Relaxed crystal structures

InGaI3 (R-3), relaxed in r2SCAN+rVV10:
{"group": "R-3", "cell": {"a": 7.713, "c": 23.479}, "sites": [["In", "6c", 0, 0, 0.3284], ["Ga", "6c", 0, 0, 0.0515], ["I", "18f", 0.3019, -0.0195, 0.0953]]}

InGeI3 (R-3), relaxed in r2SCAN+rVV10:
{"group": "R-3", "cell": {"a": 7.575, "c": 23.683}, "sites": [["In", "6c", 0, 0, 0.3411], ["Ge", "6c", 0, 0, 0.1645], ["I", "18f", 0.3298, 0.0184, 0.0935]]}

InAsSe3 (R-3), relaxed in r2SCAN+rVV10:
{"group": "R-3", "cell": {"a": 6.654, "c": 20.417}, "sites": [["In", "6c", 0, 0, 0.3308], ["As", "6c", 0, 0, 0.1215], ["Se", "18f", 0.3439, -0.0044, 0.0821]]}

InSbSe3 (R-3), relaxed in r2SCAN+rVV10:
{"group": "R-3", "cell": {"a": 7.035, "c": 19.069}, "sites": [["In", "6c", 0, 0, 0.3513], ["Sb", "6c", 0, 0, 0.1536], ["Se", "18f", 0.3639, 0.0278, 0.0789]]}

InSbS3 (R-3), relaxed in r2SCAN+rVV10:
{"group": "R-3", "cell": {"a": 6.573, "c": 19.566}, "sites": [["In", "6c", 0, 0, 0.3371], ["Sb", "6c", 0, 0, 0.1288], ["S", "18f", 0.3548, 0.0068, 0.0774]]}

InSbTe3 (Pnma), relaxed in r2SCAN+rVV10:
{"group": "Pnma", "cell": {"a": 10.528, "b": 4.317, "c": 14.688}, "sites": [["In", "4c", 0.1447, 0.25, 0.0468], ["Sb", "4c", 0.0294, 0.25, 0.6342], ["Te", "4c", 0.0079, 0.25, 0.8775], ["Te", "4c", 0.1605, 0.25, 0.4653], ["Te", "4c", 0.3043, 0.25, 0.2055]]}

LiInI3 (R-3), relaxed in optB88-vdW:
{"group": "R-3", "cell": {"a": 7.505, "c": 22.52}, "sites": [["Li", "6c", 0, 0, 0.3333], ["In", "6c", 0, 0, 0.0604], ["I", "18f", 0.3701, 0.0021, 0.0889]]}

ZnInI3 (Pmma), relaxed in r2SCAN+rVV10:
{"group": "Pmma", "cell": {"a": 8.551, "b": 4.175, "c": 10.243}, "sites": [["In", "2f", 0.25, 0.5, 1.0179], ["Zn", "2e", 0.25, 0, 0.3596], ["I", "2f", 0.25, 0.5, 0.5138], ["I", "4i", 0.0108, 0, 0.1998]]}

InGaI3 (P21/m), relaxed in r2SCAN+rVV10:
{"group": "P2_1/m", "cell": {"a": 8.825, "b": 8.105, "c": 10.982, "beta": 101.56}, "sites": [["In", "2e", 0.2526, 0.25, 1.0035], ["In", "2e", 0.7539, 0.25, 0.0215], ["Ga", "2e", 0.194, 0.25, 0.3333], ["Ga", "2e", 0.4696, 0.25, 0.3313], ["I", "4f", 0.0526, 0.0039, 0.1888], ["I", "4f", 0.5408, 0.0035, 0.1892], ["I", "2e", 0.1151, 0.25, 0.5387], ["I", "2e", 0.6531, 0.25, 0.5375]]}

BeInI3 (Pmma), relaxed in r2SCAN+rVV10:
{"group": "Pmma", "cell": {"a": 8.817, "b": 3.995, "c": 9.769}, "sites": [["In", "2f", 0.25, 0.5, 0.0089], ["Be", "2e", 0.25, 0, 0.3565], ["I", "2f", 0.25, 0.5, 0.5033], ["I", "4i", 0.0304, 0, 0.2086]]}

CdInI3 (Pmma), relaxed in optB88-vdW:
{"group": "Pmma", "cell": {"a": 8.592, "b": 4.374, "c": 10.593}, "sites": [["In", "2f", 0.25, 0.5, 0.012], ["Cd", "2e", 0.25, 0, 0.3681], ["I", "2f", 0.25, 0.5, 0.5361], ["I", "4i", 0.0032, 0, 0.19]]}

NaInI3 (R-3), relaxed in r2SCAN+rVV10:
{"group": "R-3", "cell": {"a": 7.593, "c": 23.424}, "sites": [["Na", "6c", 0, 0, 0.3339], ["In", "6c", 0, 0, 0.0578], ["I", "18f", 0.3529, 0.0016, 0.0926]]}

InSnTe3 (P21/m), relaxed in optB88-vdW:
{"group": "P2_1/m", "cell": {"a": 7.486, "b": 4.32, "c": 10.309, "beta": 103.97}, "sites": [["In", "2e", 0.8493, 0.25, 0.7968], ["Sn", "2e", 0.6459, 0.25, 0.1903], ["Te", "2e", 0.46, 0.25, 0.6425], ["Te", "2e", 0.2367, 0.25, 0.0053], ["Te", "2e", 0.0287, 0.25, 0.3554]]}

ZnInI3 (P42/nmc), relaxed in r2SCAN+rVV10:
{"group": "P4_2/nmc", "origin": 1, "cell": {"a": 8.392, "c": 20.58}, "sites": [["In", "2a", 0, 0, 0], ["In", "2b", 0, 0, 0.5], ["In", "4d", 0, 0.5, 0.0083], ["Zn", "8g", 0, 0.252, 0.1772], ["I", "4c", 0, 0, 0.2524], ["I", "4d", 0, 0.5, 0.2544], ["I", "16h", 0.2477, 0.2522, 0.0996]]}
